Relaxed structures from a DFT study of Al on Si's site in a stack of amorphous SiO2 between Ru(0001) electrodes with 1.1 more O per nm²

They can include metastable forms and reference structures, such as a clean host or a free molecule. Learned potentials proposed many of the starting structures, and made any amorphous part.

A periodic cell (AlO74Ru75Si35), relaxed in r2SCAN:
185
Lattice="9.7515 0 0 0.3751 9.7442 0 0.5397 -0.2174 29.5115" pbc="T T T"
Ru 8.292 5.016 0.047
Ru 9.415 0.455 0.119
Ru 2.243 1.158 0.062
Ru 4.888 1.825 0.051
Ru 7.517 2.46 0.111
Ru 0.362 3.124 0.065
Ru 3.049 3.773 0.095
Ru 5.672 4.404 0.115
Ru 1.212 5.711 0.099
Ru 3.744 6.296 0.082
Ru 6.422 6.959 0.124
Ru 9.048 7.65 0.126
Ru 1.92 8.337 0.132
Ru 4.555 8.888 0.106
Ru 7.171 9.571 0.126
Ru 3.775 0.714 2.13
Ru 6.4 1.365 2.128
Ru 1.901 2.667 2.112
Ru 4.528 3.303 2.135
Ru 7.159 3.962 2.146
Ru 9.78 4.604 2.147
Ru 5.286 5.908 2.149
Ru 1.155 0.077 2.16
Ru 9.035 2.007 2.159
Ru 2.659 5.252 2.177
Ru 7.901 6.555 2.153
Ru 0.753 7.191 2.185
Ru 3.423 7.85 2.172
Ru 6.044 8.501 2.172
Ru 8.667 9.155 2.168
Ru 9.413 0.503 4.302
Ru 2.306 1.154 4.306
Ru 4.916 1.793 4.305
Ru 7.525 2.432 4.318
Ru 0.415 3.092 4.303
Ru 3.046 3.731 4.312
Ru 5.657 4.38 4.314
Ru 8.291 5.035 4.299
Ru 1.161 5.683 4.294
Ru 3.798 6.337 4.306
Ru 6.408 6.985 4.315
Ru 9.044 7.64 4.313
Ru 1.912 8.29 4.298
Ru 4.539 8.953 4.308
Ru 7.154 9.602 4.319
Ru 1.167 0.056 6.447
Ru 1.906 2.657 6.449
Ru 9.79 4.602 6.44
Ru 7.925 6.534 6.424
Ru 0.8 7.199 6.431
Ru 8.664 9.16 6.445
Ru 3.798 0.721 6.489
Ru 6.385 1.363 6.517
Ru 9.03 2.011 6.457
Ru 4.54 3.284 6.517
Ru 7.163 3.95 6.453
Ru 2.656 5.248 6.47
Ru 5.27 5.887 6.464
Ru 3.408 7.856 6.457
Ru 6.022 8.505 6.454
Ru 9.428 0.529 8.486
Ru 2.247 1.128 8.516
Ru 7.573 2.412 8.518
Ru 0.406 3.094 8.505
Ru 2.997 3.769 8.519
Ru 5.665 4.403 8.536
Ru 8.254 5.009 8.52
Ru 1.188 5.679 8.508
Ru 3.754 6.336 8.504
Ru 6.423 7.01 8.475
Ru 9.018 7.674 8.477
Ru 1.913 8.283 8.501
Ru 4.467 8.91 8.516
Ru 7.209 9.573 8.523
Ru 4.878 1.757 8.677
O 7.729 7.927 10.13
O 7.405 5.31 10.354
O 4.764 1.523 10.711
Si 7.83 6.649 11.17
O 9.376 6.523 11.674
Si 4.434 1 12.197
O 6.788 6.93 12.376
O 5.529 9.274 12.443
O 2.852 0.725 12.45
O 1.25 8.345 12.788
Si 0.628 6.873 12.9
O 1.85 5.778 12.995
O 4.167 6.996 12.954
Si 5.597 7.787 13.056
O 4.946 2.053 13.38
Al 2.146 9.618 13.426
Si 3.283 5.89 13.777
O 4.162 4.535 13.961
O 9.411 6.846 14.208
O 0.48 2.669 14.542
O 8.058 4.394 14.45
Si 4.467 3.041 14.581
O 5.9 7.868 14.632
O 1.571 0.399 15.039
O 3.071 2.54 15.185
Si 8.691 5.787 15.158
O 2.862 6.468 15.245
Si 9.119 3.512 15.342
Si 1.627 1.945 15.484
O 5.486 3.046 15.882
O 9.79 4.896 15.979
O 7.61 6.498 16.094
Si 6.232 7.326 16.102
O 8.591 2.581 16.585
O 5.042 6.374 16.676
Si 3.441 6.714 16.724
O 1.303 2.373 17.039
O 6.412 8.648 16.977
O 3.331 8.287 17.119
Si 5.729 2.799 17.486
O 6.402 1.346 17.817
Si 9.657 2.679 17.851
O 2.641 5.901 17.894
O 6.681 3.902 18.187
O 4.312 2.881 18.283
Si 6.329 9.608 18.251
O 9.28 4.116 18.549
Si 3.545 8.782 18.651
O 4.438 0.004 18.793
O 9.706 1.629 19.091
Si 7.81 4.548 19.136
O 2.245 9.6 19.072
O 7.434 6.134 19.176
O 7.18 8.873 19.409
Si 2.902 6.1 19.508
O 3.818 7.454 19.57
Si 3.758 3.144 19.777
Si 1.285 1.113 19.888
O 2.361 2.336 19.988
O 3.565 4.733 20.018
Si 7.64 7.478 20.07
O 9.227 7.598 20.254
O 1.695 6.403 20.529
O 7.835 3.981 20.668
O 4.854 2.742 20.924
O 0.891 0.52 21.329
Si 10.155 6.884 21.357
O 6.915 7.266 21.516
O 9.478 5.57 22.022
Si 8.542 4.249 22.095
O 3.633 1.103 22.444
Si 4.691 2.327 22.473
O 10.297 8.001 22.522
O 9.417 2.989 22.65
Si 1.323 9.417 22.701
Si 6.745 7.921 22.985
O 7.776 9.197 23.087
O 5.996 1.692 23.192
O 7.364 4.452 23.181
O 5.264 8.549 23.152
O 2.731 8.802 23.201
O 4.147 3.563 23.383
Si 3.71 -0.155 23.459
O 0.568 0.782 23.837
Si 6.958 0.698 24.038
Si 9.531 2.183 24.065
O 6.95 6.811 24.154
O 8.088 1.683 24.6
Si 7.086 5.24 24.561
O 3.804 0.509 24.94
Si 4.223 4.142 24.897
O 3.285 5.42 25.147
O 10.128 3.159 25.224
O 5.74 4.608 25.212
O 6.317 -0.106 25.285
O 8.259 5.004 25.642
O 3.665 2.981 25.924
Si 9.63 4.362 26.24
O 0.946 5.592 26.241
Si 3.819 1.424 26.264
Si 2.49 6.043 26.422
O 2.725 7.669 26.381
Si 5.972 -0.169 26.853
O 5.25 1.313 27.105
O 2.731 0.612 27.205
O 5.068 8.572 27.267
Si 3.358 8.678 27.515
O 7.678 9.261 27.644
O 9.441 3.786 27.756
O 3.03 5.449 27.854

A periodic cell (AlO74Ru75Si35), relaxed in r2SCAN:
185
Lattice="9.7515 0 0 0.3751 9.7442 0 0.5397 -0.2174 29.5115" pbc="T T T"
Ru 4.888 1.818 0.05
Ru 8.292 5.008 0.047
Ru 9.414 0.447 0.118
Ru 2.244 1.149 0.062
Ru 7.515 2.454 0.109
Ru 0.362 3.116 0.064
Ru 3.048 3.766 0.093
Ru 5.67 4.395 0.114
Ru 1.211 5.701 0.098
Ru 3.743 6.289 0.081
Ru 6.423 6.95 0.123
Ru 9.048 7.643 0.125
Ru 1.918 8.329 0.132
Ru 4.555 8.88 0.104
Ru 7.171 9.563 0.124
Ru 3.776 0.705 2.129
Ru 6.399 1.357 2.125
Ru 1.9 2.658 2.11
Ru 4.526 3.294 2.134
Ru 7.16 3.953 2.145
Ru 9.779 4.595 2.146
Ru 5.286 5.901 2.148
Ru 1.155 0.07 2.16
Ru 9.036 1.999 2.159
Ru 2.659 5.243 2.175
Ru 7.901 6.547 2.153
Ru 0.753 7.182 2.186
Ru 3.424 7.841 2.17
Ru 6.043 8.494 2.171
Ru 8.666 9.148 2.166
Ru 9.414 0.494 4.302
Ru 2.305 1.143 4.305
Ru 4.917 1.78 4.306
Ru 7.525 2.422 4.316
Ru 0.413 3.083 4.302
Ru 3.044 3.72 4.312
Ru 5.654 4.37 4.31
Ru 8.289 5.03 4.301
Ru 1.161 5.675 4.292
Ru 3.796 6.327 4.306
Ru 6.41 6.979 4.313
Ru 9.044 7.635 4.31
Ru 1.914 8.282 4.296
Ru 4.543 8.94 4.309
Ru 7.154 9.592 4.321
Ru 1.166 0.043 6.448
Ru 1.904 2.644 6.445
Ru 9.789 4.584 6.441
Ru 7.927 6.529 6.42
Ru 0.8 7.182 6.428
Ru 8.654 9.152 6.441
Ru 3.8 0.703 6.492
Ru 6.385 1.347 6.514
Ru 9.027 2.002 6.461
Ru 4.537 3.264 6.507
Ru 7.167 3.936 6.451
Ru 2.653 5.234 6.466
Ru 5.27 5.879 6.456
Ru 3.409 7.847 6.454
Ru 6.025 8.497 6.466
Ru 9.428 0.525 8.479
Ru 2.253 1.104 8.516
Ru 7.58 2.41 8.521
Ru 0.389 3.092 8.508
Ru 3.006 3.757 8.515
Ru 5.633 4.379 8.507
Ru 8.265 5.02 8.525
Ru 1.181 5.658 8.503
Ru 3.743 6.318 8.502
Ru 6.41 6.918 8.476
Ru 9.035 7.688 8.471
Ru 1.93 8.269 8.498
Ru 4.48 8.886 8.518
Ru 7.227 9.538 8.556
Ru 4.872 1.738 8.678
O 7.257 5.741 10.21
O 8.076 8.271 10.252
O 4.715 1.59 10.707
Si 7.905 6.916 11.154
O 9.396 6.488 11.669
Si 4.375 1.057 12.188
O 2.787 0.809 12.438
O 6.883 7.135 12.388
O 5.441 9.324 12.426
O 1.273 8.343 12.761
Si 0.661 6.864 12.88
O 4.234 6.965 12.927
O 1.892 5.781 12.966
Si 5.601 7.857 13.056
Al 1.737 -0.092 13.407
O 4.923 2.075 13.38
Si 3.315 5.9 13.763
O 4.169 4.54 13.991
O 9.459 6.84 14.198
O 8.063 4.404 14.439
O 0.48 2.69 14.55
Si 4.461 3.044 14.6
O 5.864 7.957 14.639
O 1.548 0.408 15.029
Si 8.698 5.8 15.137
O 3.067 2.538 15.208
O 2.875 6.506 15.216
Si 9.111 3.524 15.349
Si 1.618 1.95 15.489
O 5.489 3.029 15.891
O 9.77 4.91 15.995
O 7.605 6.538 16.034
Si 6.228 7.362 16.084
O 8.579 2.585 16.585
O 5.047 6.391 16.649
Si 3.446 6.731 16.703
O 1.289 2.366 17.046
O 6.425 8.651 17.001
O 3.335 8.299 17.112
Si 5.724 2.788 17.496
O 6.406 1.344 17.845
Si 9.643 2.671 17.855
O 2.649 5.904 17.866
O 6.667 3.901 18.193
O 4.301 2.865 18.28
Si 6.327 9.606 18.275
O 9.268 4.105 18.557
Si 3.541 8.78 18.649
O 4.431 0.005 18.803
O 9.693 1.616 19.092
Si 7.798 4.541 19.143
O 2.236 9.59 19.07
O 7.424 6.127 19.178
O 7.163 8.868 19.441
Si 2.898 6.093 19.485
O 3.817 7.445 19.558
Si 3.745 3.133 19.773
Si 1.273 1.101 19.888
O 2.348 2.325 19.988
O 3.552 4.724 19.998
Si 7.629 7.465 20.081
O 9.217 7.588 20.255
O 1.686 6.398 20.5
O 7.822 3.971 20.673
O 4.841 2.736 20.922
O 0.882 0.504 21.328
Si 10.154 6.868 21.345
O 6.913 7.236 21.528
O 9.487 5.548 22.01
Si 8.543 4.234 22.095
O 3.633 1.082 22.436
Si 4.685 2.309 22.468
O 10.299 7.98 22.516
O 9.415 2.971 22.647
Si 1.319 9.399 22.698
Si 6.742 7.9 22.994
O 7.773 9.176 23.089
O 5.994 1.674 23.181
O 7.372 4.442 23.187
O 5.26 8.529 23.156
O 2.727 8.786 23.197
O 4.143 3.542 23.383
Si 3.707 -0.172 23.456
O 0.562 0.762 23.835
Si 6.953 0.682 24.033
Si 9.527 2.164 24.063
O 6.946 6.794 24.168
O 8.083 1.667 24.595
Si 7.086 5.221 24.569
O 3.798 0.498 24.934
Si 4.22 4.123 24.897
O 3.286 5.405 25.146
O 10.124 3.139 25.223
O 5.739 4.583 25.212
O 6.311 -0.119 25.282
O 8.256 4.984 25.652
O 3.657 2.966 25.924
Si 9.63 4.341 26.243
O 0.948 5.57 26.242
Si 3.814 1.409 26.261
Si 2.49 6.025 26.422
O 2.723 7.651 26.381
Si 5.968 -0.181 26.851
O 5.245 1.3 27.102
O 2.727 0.595 27.201
O 5.066 8.559 27.266
Si 3.354 8.663 27.513
O 7.675 9.251 27.641
O 9.443 3.765 27.759
O 3.033 5.433 27.854

A periodic cell (AlO74Ru75Si35), relaxed in r2SCAN:
185
Lattice="9.7515 0 0 0.3751 9.7442 0 0.5397 -0.2174 29.5115" pbc="T T T"
Ru 8.283 5.031 0.05
Ru 9.406 0.469 0.122
Ru 2.234 1.171 0.064
Ru 4.878 1.838 0.053
Ru 7.507 2.474 0.113
Ru 0.352 3.137 0.067
Ru 3.04 3.789 0.096
Ru 5.663 4.418 0.118
Ru 1.203 5.724 0.101
Ru 3.735 6.311 0.086
Ru 6.412 6.973 0.128
Ru 9.04 7.664 0.129
Ru 1.91 8.351 0.135
Ru 4.546 8.902 0.111
Ru 7.163 9.585 0.131
Ru 3.766 0.728 2.133
Ru 6.39 1.38 2.132
Ru 1.892 2.681 2.113
Ru 4.518 3.318 2.137
Ru 7.149 3.976 2.149
Ru 9.77 4.619 2.15
Ru 1.146 0.092 2.163
Ru 9.026 2.022 2.162
Ru 2.65 5.266 2.18
Ru 5.276 5.923 2.153
Ru 7.891 6.569 2.156
Ru 0.744 7.206 2.188
Ru 3.414 7.865 2.175
Ru 6.035 8.516 2.176
Ru 8.658 9.17 2.171
Ru 9.404 0.518 4.305
Ru 2.296 1.169 4.309
Ru 4.906 1.808 4.307
Ru 7.515 2.447 4.321
Ru 0.405 3.107 4.305
Ru 3.037 3.746 4.315
Ru 5.647 4.395 4.317
Ru 8.281 5.05 4.302
Ru 1.151 5.698 4.296
Ru 3.788 6.352 4.309
Ru 6.398 7 4.319
Ru 9.034 7.655 4.316
Ru 1.902 8.305 4.301
Ru 4.529 8.968 4.312
Ru 7.144 9.617 4.322
Ru 1.157 0.071 6.45
Ru 9.781 4.617 6.442
Ru 7.915 6.549 6.427
Ru 0.79 7.213 6.434
Ru 8.653 9.175 6.448
Ru 3.788 0.736 6.493
Ru 6.375 1.378 6.519
Ru 9.02 2.026 6.459
Ru 1.896 2.673 6.452
Ru 4.531 3.3 6.52
Ru 7.153 3.964 6.455
Ru 2.646 5.264 6.474
Ru 5.261 5.903 6.469
Ru 3.398 7.871 6.461
Ru 6.012 8.521 6.459
Ru 9.418 0.544 8.489
Ru 2.237 1.142 8.518
Ru 7.564 2.427 8.52
Ru 0.396 3.11 8.508
Ru 2.988 3.785 8.523
Ru 5.654 4.418 8.539
Ru 8.245 5.023 8.521
Ru 1.177 5.694 8.511
Ru 3.744 6.35 8.508
Ru 6.413 7.025 8.48
Ru 9.009 7.69 8.481
Ru 1.902 8.3 8.504
Ru 4.458 8.926 8.52
Ru 7.2 9.59 8.526
Ru 4.868 1.77 8.679
O 7.729 7.935 10.138
O 7.396 5.319 10.355
O 4.761 1.516 10.711
Si 7.834 6.653 11.173
O 9.383 6.514 11.67
Si 4.435 0.99 12.197
O 6.804 6.931 12.389
O 5.518 9.258 12.436
O 2.851 0.728 12.459
O 1.264 8.332 12.78
Si 0.637 6.861 12.895
O 4.178 6.966 12.949
O 1.855 5.763 12.993
Si 5.598 7.775 13.057
O 4.961 2.037 13.38
Al 2.146 9.611 13.426
Si 3.288 5.869 13.776
O 4.155 4.508 13.967
O 9.422 6.839 14.205
O 8.079 4.38 14.443
O 0.509 2.671 14.546
Si 4.48 3.019 14.586
O 5.888 7.867 14.635
O 1.561 0.383 15.04
O 3.098 2.494 15.201
Si 8.7 5.778 15.151
O 2.869 6.454 15.243
Si 9.139 3.506 15.343
Si 1.641 1.927 15.49
O 5.505 3.034 15.882
O 9.798 4.894 15.983
O 7.61 6.486 16.078
Si 6.235 7.316 16.099
O 8.609 2.571 16.582
O 5.048 6.361 16.677
Si 3.447 6.701 16.723
O 1.318 2.358 17.044
O 6.425 8.633 16.978
O 3.337 8.274 17.118
Si 5.744 2.785 17.486
O 6.415 1.331 17.818
Si 9.671 2.665 17.852
O 2.647 5.889 17.893
O 6.697 3.886 18.188
O 4.327 2.869 18.282
Si 6.34 9.593 18.252
O 9.295 4.101 18.552
Si 3.555 8.767 18.651
O 4.448 -0.009 18.79
O 9.717 1.613 19.091
Si 7.824 4.533 19.139
O 2.255 9.582 19.078
O 7.446 6.119 19.179
O 7.189 8.859 19.412
Si 2.911 6.086 19.507
O 3.832 7.437 19.567
Si 3.77 3.13 19.776
Si 1.296 1.098 19.89
O 2.373 2.32 19.986
O 3.572 4.719 20.016
Si 7.65 7.464 20.072
O 9.237 7.585 20.256
O 1.707 6.393 20.53
O 7.849 3.967 20.671
O 4.865 2.731 20.925
O 0.899 0.511 21.332
Si 10.167 6.872 21.358
O 6.925 7.254 21.519
O 9.491 5.557 22.024
Si 8.555 4.237 22.099
O 3.642 1.094 22.445
Si 4.699 2.317 22.474
O 10.307 7.99 22.523
O 9.428 2.978 22.657
Si 1.332 9.407 22.703
Si 6.754 7.911 22.988
O 7.784 9.186 23.093
O 6.003 1.683 23.195
O 7.374 4.442 23.182
O 5.273 8.54 23.155
O 2.74 8.792 23.201
O 4.155 3.556 23.381
Si 3.719 -0.164 23.46
O 0.577 0.77 23.841
Si 6.964 0.688 24.042
Si 9.539 2.17 24.072
O 6.958 6.8 24.157
O 8.096 1.672 24.604
Si 7.094 5.229 24.562
O 3.808 0.502 24.94
Si 4.229 4.136 24.896
O 10.134 3.146 25.232
O 5.747 4.598 25.212
O 3.294 5.417 25.15
O 6.32 -0.112 25.29
O 8.266 4.993 25.644
O 3.665 2.976 25.92
Si 9.636 4.352 26.244
O 0.953 5.582 26.242
Si 3.819 1.42 26.262
Si 2.495 6.037 26.425
O 2.727 7.663 26.384
Si 5.97 -0.17 26.857
O 5.249 1.313 27.105
O 2.728 0.611 27.202
O 5.065 8.574 27.273
Si 3.353 8.679 27.517
O 7.675 9.261 27.65
O 9.441 3.785 27.762
O 3.032 5.446 27.86

A periodic cell (O74Ru75Si36), relaxed in r2SCAN:
185
Lattice="9.7515 0 0 0.3751 9.7442 0 0.5397 -0.2174 29.5115" pbc="T T T"
Ru 4.881 1.803 0.042
Ru 8.282 4.993 0.035
Ru 9.405 0.431 0.104
Ru 2.233 1.136 0.051
Ru 7.502 2.433 0.098
Ru 0.358 3.099 0.052
Ru 3.042 3.743 0.084
Ru 5.659 4.376 0.1
Ru 1.202 5.683 0.081
Ru 3.737 6.269 0.064
Ru 6.414 6.932 0.106
Ru 9.037 7.627 0.109
Ru 1.908 8.312 0.112
Ru 4.546 8.863 0.087
Ru 7.162 9.546 0.105
Ru 1.144 0.05 2.145
Ru 3.766 0.685 2.116
Ru 6.39 1.337 2.113
Ru 9.026 1.981 2.146
Ru 1.889 2.64 2.1
Ru 4.517 3.277 2.123
Ru 7.151 3.934 2.132
Ru 9.77 4.578 2.132
Ru 5.275 5.884 2.133
Ru 7.891 6.529 2.137
Ru 8.656 9.129 2.15
Ru 2.649 5.226 2.159
Ru 0.743 7.165 2.17
Ru 3.415 7.823 2.154
Ru 6.032 8.475 2.155
Ru 9.402 0.476 4.288
Ru 2.292 1.124 4.289
Ru 4.908 1.762 4.29
Ru 7.516 2.405 4.3
Ru 0.401 3.066 4.289
Ru 3.032 3.703 4.295
Ru 5.644 4.353 4.293
Ru 8.279 5.013 4.287
Ru 1.15 5.657 4.278
Ru 3.786 6.309 4.291
Ru 6.401 6.959 4.296
Ru 9.033 7.616 4.296
Ru 1.904 8.262 4.279
Ru 4.533 8.92 4.294
Ru 7.144 9.573 4.303
Ru 1.155 0.027 6.429
Ru 9.016 1.985 6.444
Ru 1.894 2.627 6.423
Ru 7.157 3.919 6.437
Ru 9.775 4.568 6.428
Ru 2.642 5.217 6.446
Ru 5.261 5.861 6.439
Ru 7.915 6.51 6.409
Ru 0.787 7.165 6.414
Ru 3.398 7.829 6.434
Ru 8.641 9.135 6.419
Ru 3.785 0.681 6.464
Ru 6.377 1.328 6.498
Ru 4.526 3.249 6.482
Ru 6.017 8.476 6.455
Ru 9.417 0.506 8.464
Ru 2.243 1.09 8.491
Ru 7.566 2.402 8.502
Ru 0.384 3.07 8.494
Ru 3.001 3.741 8.494
Ru 5.613 4.351 8.483
Ru 8.26 5.014 8.521
Ru 1.172 5.642 8.485
Ru 3.735 6.3 8.488
Ru 6.401 6.902 8.467
Ru 9.032 7.677 8.457
Ru 1.926 8.256 8.48
Ru 4.468 8.87 8.497
Ru 7.215 9.53 8.537
Ru 4.856 1.727 8.637
O 7.345 5.766 10.264
O 8.111 8.344 10.284
O 4.6 1.578 10.766
Si 7.96 6.98 11.139
O 9.477 6.627 11.714
Si 4.441 1.026 12.216
O 6.983 7.161 12.44
O 5.443 9.294 12.486
O 2.795 0.701 12.622
Si 0.705 6.876 12.939
O 1.403 8.4 12.921
O 1.94 5.827 13.008
O 4.32 6.906 12.952
Si 5.673 7.822 13.082
O 4.933 2.029 13.434
Si 1.78 -0.1 13.481
Si 3.373 5.894 13.799
O 4.133 4.488 14.052
O 9.54 6.905 14.274
O 8.086 4.481 14.46
O 0.484 2.729 14.55
Si 4.473 3.004 14.641
O 5.896 7.941 14.672
O 1.448 0.411 14.945
O 3.086 2.41 15.217
Si 8.741 5.857 15.184
O 2.94 6.536 15.238
Si 9.109 3.571 15.36
Si 1.594 1.993 15.494
O 5.487 3.016 15.926
O 9.809 4.929 16.012
O 7.661 6.593 16.093
Si 6.266 7.395 16.131
O 8.578 2.606 16.57
O 5.091 6.423 16.707
Si 3.489 6.761 16.737
O 1.267 2.333 17.043
O 6.445 8.711 17.011
O 3.356 8.338 17.116
Si 5.722 2.806 17.541
O 6.429 1.378 17.899
Si 9.617 2.675 17.869
O 2.666 5.938 17.878
O 6.666 3.937 18.193
Si 5.968 -0.109 18.313
O 4.288 2.886 18.295
O 9.26 4.116 18.547
Si 3.55 8.815 18.666
O 4.441 0.037 18.818
O 1.865 -0.116 19.054
O 9.678 1.618 19.092
Si 7.796 4.566 19.157
O 7.431 6.152 19.177
Si 2.904 6.123 19.506
O 7.173 8.882 19.462
O 3.825 7.476 19.562
Si 3.733 3.153 19.795
Si 1.264 1.117 19.904
O 2.323 2.357 19.985
O 3.552 4.748 20.004
Si 7.638 7.477 20.105
O 9.227 7.596 20.259
O 1.695 6.432 20.514
O 7.823 3.982 20.67
O 4.835 2.75 20.922
O 0.869 0.498 21.323
Si 10.153 6.88 21.364
O 6.917 7.234 21.537
O 9.492 5.547 21.998
Si 8.538 4.24 22.105
O 3.64 1.072 22.396
Si 4.68 2.309 22.474
O 10.281 7.99 22.532
O 9.403 2.968 22.634
Si 1.311 9.405 22.71
Si 6.736 7.908 23.007
O 5.248 8.524 23.134
O 7.765 9.185 23.075
O 5.997 1.682 23.166
O 7.359 4.459 23.177
O 2.724 8.789 23.173
Si 3.704 -0.168 23.443
O 4.122 3.537 23.376
O 0.564 0.776 23.831
Si 6.946 0.686 24.034
Si 9.521 2.175 24.065
O 6.938 6.799 24.17
O 8.079 1.671 24.589
Si 7.069 5.225 24.573
O 3.79 0.527 24.898
Si 4.194 4.128 24.894
O 3.265 5.414 25.116
O 10.123 3.162 25.199
O 5.718 4.584 25.194
O 6.295 -0.126 25.261
O 8.242 4.98 25.64
O 3.633 2.97 25.913
Si 9.627 4.358 26.235
O 0.927 5.598 26.197
Si 3.8 1.411 26.251
O 2.711 7.667 26.342
Si 2.472 6.044 26.4
Si 5.953 -0.186 26.84
O 5.237 1.301 27.066
O 2.709 0.591 27.168
O 5.048 8.557 27.228
Si 3.339 8.661 27.5
O 7.667 9.248 27.612
O 9.451 3.771 27.735
O 3.01 5.443 27.819

A periodic cell (AlO74Ru75Si35), relaxed in HSE06:
185
Lattice="9.7515 0 0 0.3751 9.7442 0 0.5397 -0.2174 29.5115" pbc="T T T"
Ru 2.242 1.104 0.101
Ru 4.883 1.786 0.083
Ru 0.346 3.106 0.11
Ru 3.043 3.756 0.144
Ru 8.28 4.953 0.099
Ru 1.227 5.654 0.145
Ru 3.705 6.255 0.131
Ru 4.552 8.855 0.138
Ru 9.419 0.4 0.159
Ru 7.508 2.442 0.152
Ru 5.671 4.37 0.155
Ru 6.438 6.934 0.157
Ru 9.021 7.639 0.161
Ru 1.924 8.306 0.185
Ru 7.162 9.534 0.175
Ru 3.768 0.678 2.143
Ru 6.393 1.331 2.137
Ru 1.895 2.628 2.118
Ru 4.527 3.268 2.145
Ru 1.157 0.045 2.171
Ru 9.031 1.971 2.174
Ru 7.154 3.928 2.153
Ru 9.77 4.57 2.165
Ru 2.651 5.215 2.186
Ru 5.282 5.876 2.153
Ru 7.9 6.512 2.162
Ru 0.748 7.154 2.191
Ru 3.421 7.815 2.189
Ru 6.042 8.471 2.184
Ru 8.652 9.128 2.175
Ru 9.41 0.469 4.283
Ru 2.301 1.124 4.293
Ru 4.921 1.756 4.282
Ru 7.52 2.389 4.305
Ru 0.416 3.062 4.286
Ru 3.043 3.681 4.299
Ru 5.643 4.348 4.291
Ru 8.286 5.003 4.292
Ru 1.15 5.656 4.277
Ru 3.798 6.3 4.287
Ru 6.407 6.952 4.288
Ru 9.049 7.609 4.288
Ru 1.912 8.249 4.277
Ru 4.538 8.918 4.293
Ru 7.145 9.572 4.311
Ru 1.161 0.011 6.405
Ru 9.032 1.981 6.428
Ru 1.893 2.621 6.391
Ru 7.159 3.906 6.4
Ru 9.784 4.544 6.401
Ru 2.649 5.203 6.421
Ru 5.263 5.862 6.403
Ru 7.926 6.5 6.365
Ru 0.796 7.153 6.38
Ru 3.404 7.822 6.408
Ru 6.019 8.467 6.413
Ru 8.645 9.127 6.387
Ru 3.803 0.679 6.465
Ru 6.378 1.323 6.47
Ru 4.532 3.225 6.469
Ru 9.402 0.485 8.395
Ru 2.259 1.024 8.448
Ru 0.356 3.082 8.441
Ru 3.027 3.769 8.447
Ru 5.606 4.386 8.426
Ru 1.191 5.596 8.427
Ru 3.713 6.262 8.416
Ru 6.452 6.866 8.389
Ru 9.004 7.663 8.38
Ru 1.958 8.253 8.423
Ru 7.602 2.37 8.454
Ru 8.254 5.006 8.454
Ru 4.443 8.885 8.452
Ru 7.256 9.515 8.49
Ru 4.858 1.7 8.592
O 7.294 5.809 10.118
O 8.166 8.327 10.169
O 4.665 1.593 10.637
Si 7.936 6.982 11.072
O 9.4 6.536 11.644
Si 4.344 1.104 12.135
O 6.868 7.216 12.26
O 2.756 0.853 12.394
O 5.41 9.381 12.419
O 1.249 8.386 12.761
O 1.907 5.837 12.947
Si 0.658 6.9 12.864
O 4.252 7.006 12.919
Si 5.616 7.904 13.005
O 4.883 2.13 13.334
Al 1.721 -0.043 13.377
Si 3.327 5.946 13.75
O 4.176 4.586 13.986
O 9.458 6.837 14.179
O 0.44 2.703 14.542
O 8.041 4.432 14.466
Si 4.44 3.08 14.579
O 5.953 7.966 14.573
O 1.554 0.445 15.002
Si 8.703 5.822 15.144
O 3.032 2.596 15.166
O 2.884 6.545 15.204
Si 9.089 3.541 15.359
Si 1.599 1.984 15.467
O 5.445 3.037 15.896
O 9.764 4.919 15.996
O 7.635 6.586 16.049
Si 6.256 7.408 16.042
O 8.57 2.597 16.593
O 5.066 6.451 16.602
Si 3.464 6.761 16.687
O 6.412 8.714 16.938
O 1.278 2.388 17.026
O 3.321 8.317 17.121
Si 5.711 2.804 17.502
O 6.399 1.364 17.843
Si 9.643 2.68 17.853
O 2.695 5.91 17.851
Si 5.954 -0.126 18.248
O 6.661 3.909 18.206
O 4.309 2.874 18.321
O 9.257 4.104 18.565
Si 3.545 8.789 18.656
O 4.442 0.001 18.798
O 1.877 -0.14 19.096
O 9.714 1.625 19.088
Si 7.794 4.535 19.165
O 7.419 6.117 19.224
O 7.168 8.852 19.389
Si 2.904 6.103 19.472
O 3.817 7.453 19.559
Si 3.747 3.148 19.807
Si 1.284 1.116 19.901
O 2.352 2.34 20.009
O 3.546 4.739 20.012
Si 7.619 7.476 20.09
O 9.202 7.608 20.27
O 1.671 6.412 20.46
O 7.839 3.965 20.695
O 4.819 2.755 20.979
O 0.897 0.53 21.345
Si 10.16 6.884 21.334
O 6.892 7.299 21.539
O 9.5 5.564 22.004
Si 8.559 4.251 22.113
O 3.624 1.102 22.513
Si 4.679 2.322 22.524
O 10.328 7.995 22.5
O 9.428 3 22.689
Si 1.325 9.42 22.713
Si 6.731 7.922 23.022
O 7.763 9.189 23.148
O 5.983 1.678 23.234
O 7.394 4.472 23.206
O 5.253 8.547 23.214
O 2.72 8.814 23.253
O 4.148 3.553 23.445
Si 3.703 -0.156 23.525
O 0.543 0.775 23.847
Si 6.945 0.692 24.09
Si 9.522 2.179 24.095
O 6.947 6.806 24.181
O 8.079 1.685 24.625
Si 7.103 5.24 24.591
O 3.804 0.49 25.012
Si 4.245 4.12 24.958
O 5.764 4.595 25.241
O 3.306 5.39 25.226
O 10.113 3.141 25.269
O 6.319 -0.093 25.358
O 8.271 5.008 25.677
O 3.711 2.952 25.988
Si 3.839 1.396 26.34
Si 9.627 4.346 26.289
O 0.961 5.56 26.297
O 2.747 7.635 26.448
Si 2.501 6.013 26.491
Si 5.99 -0.191 26.929
O 5.261 1.284 27.199
O 2.751 0.586 27.284
O 5.084 8.552 27.351
Si 3.368 8.645 27.586
O 7.7 9.219 27.701
O 9.422 3.773 27.803
O 3.035 5.414 27.921
